Relaxed surfaces of CuGa2PO6 (C2/c)

Miller indices refer to the conventional cell with roughly a = 8.1 Å, b = 17.8 Å, c = 5.9 Å, beta = 114.0°. A slab's termination, or an adsorbate's site, needn't be the most stable one. Unless it was free, the lattice is the bulk crystal's, which may come from another functional.

A (11-1) slab (4 Cu, 8 Ga, 24 O and 4 P atoms), relaxed in r2SCAN with the first 16 atoms held:
40
Lattice="7.7766 0 0 -2.9985 9.0332 0 0 0 23.3475" pbc="T T F"
Ga 0.219 3.443 9.576
O -2.554 7.812 9.795
O 4.532 4.953 9.98
O 0.644 5.166 10.05
O 2.356 6.987 10.241
Cu 0.445 0.513 10.363
Ga 4.107 6.623 10.617
O 0.445 2.26 10.935
O 4.333 6.773 12.412
Ga 0.671 2.41 12.73
Cu 4.333 8.52 12.985
O 2.423 2.046 13.107
O 4.134 3.867 13.298
O 0.246 4.08 13.367
O 7.332 1.222 13.553
Ga 4.559 5.59 13.771
O -1.676 8.64 6.968
Cu 1.339 1.243 7.624
O 4.306 3.919 7.681
Ga 2.58 4.215 7.879
O -1.733 5.687 8.042
O 1.979 5.889 8.025
O 1.32 3.022 8.153
Ga -1.468 7.548 8.314
P 5.322 4.537 8.706
O 0.274 7.459 9.016
O 6.253 3.382 9.057
P 1.279 6.393 9.343
P 3.499 2.64 14.004
O 4.504 1.575 14.332
O -1.475 5.651 14.29
P -0.543 4.496 14.642
Ga 6.246 1.485 15.034
O 3.458 6.012 15.195
O 2.799 3.144 15.323
O 6.511 3.346 15.306
Ga 2.198 4.818 15.468
O 0.472 5.114 15.666
Cu 3.439 7.79 15.724
O 6.454 0.393 16.38

A (110) slab (4 Cu, 8 Ga, 24 O and 4 P atoms), relaxed in r2SCAN:
40
Lattice="5.8965 0 0 1.7747 9.3509 0 0 0 28.0218" pbc="T T F"
O 4.344 4.894 7.052
P 4.45 4.947 8.5
O 5.801 4.24 9.068
O 4.556 6.361 9.145
O 3.271 4.238 9.281
Ga 6.026 2.553 9.447
O 4.571 1.621 9.907
O 1.654 1.761 9.863
Ga 3.152 2.749 10.266
Cu 6.36 9.253 10.56
Cu 1.584 0.09 10.654
Ga 4.734 6.692 10.914
O 6.322 7.545 11.224
O 3.38 7.815 11.467
O 3.104 3.162 12.047
O 4.594 5.199 11.999
Ga 1.864 7.194 12.278
O 2.134 5.405 12.608
P 3.398 4.526 12.699
O 1.568 8.054 13.867
O 3.756 4.236 14.155
P 1.926 7.764 15.323
O 3.19 6.885 15.414
Ga 3.46 5.096 15.744
O 6.626 7.091 16.023
O 2.22 9.128 15.975
O 1.944 4.475 16.554
O 4.898 4.745 16.798
Ga 6.487 5.598 17.108
Cu 1.966 2.849 17.367
Cu 4.861 3.037 17.462
Ga 0.398 0.19 17.756
O 4.875 1.318 18.114
O 1.895 1.178 18.159
Ga 3.42 0.386 18.575
O 2.054 8.052 18.741
O 6.664 5.929 18.877
O 5.419 8.05 18.954
P 6.77 7.343 19.522
O 6.877 7.396 20.97
